Relaxed surfaces of SrPd4Si4 (I4/m)

Miller indices refer to the conventional cell with roughly a = 8.4 Å, c = 4.6 Å. A slab's termination, or an adsorbate's site, needn't be the most stable one. Unless it was free, the lattice is the bulk crystal's, which may come from another functional.

A (310) slab (16 Pd, 16 Si and 4 Sr atoms), relaxed in r2SCAN:
36
Lattice="4.5974 0 0 2.2987 13.2028 0 0 0 24.7562" pbc="T T F"
Si 4.597 0.234 7.81
Pd 4.597 8.198 8.059
Pd 4.597 12.684 8.094
Si 2.299 1.833 8.357
Sr 2.299 5.294 8.48
Si 2.299 8.613 8.558
Pd 2.299 11.08 8.671
Pd 4.597 2.487 8.885
Si 4.597 10.454 9.079
Si 4.597 8.071 10.387
Pd 2.299 2.942 10.537
Pd 2.299 7.427 10.87
Si 2.299 9.878 10.867
Sr 4.597 0.017 11.024
Si 4.597 3.396 11.169
Pd 4.597 5.817 11.367
Pd 4.597 10.308 11.568
Si 2.299 5.159 11.823
Si 2.299 2.763 12.933
Pd 2.299 10.816 13.188
Pd 4.597 2.105 13.389
Si 4.597 4.526 13.587
Sr 4.597 7.905 13.732
Pd 2.299 0.495 13.886
Si 4.597 11.246 13.889
Pd 2.299 4.98 14.22
Si 2.299 13.054 14.369
Si 2.299 10.67 15.677
Pd 4.597 5.434 15.871
Pd 4.597 10.044 16.085
Si 4.597 12.511 16.198
Sr 2.299 2.628 16.276
Si 2.299 6.089 16.399
Pd 2.299 8.44 16.663
Pd 2.299 12.926 16.697
Si 4.597 7.688 16.946
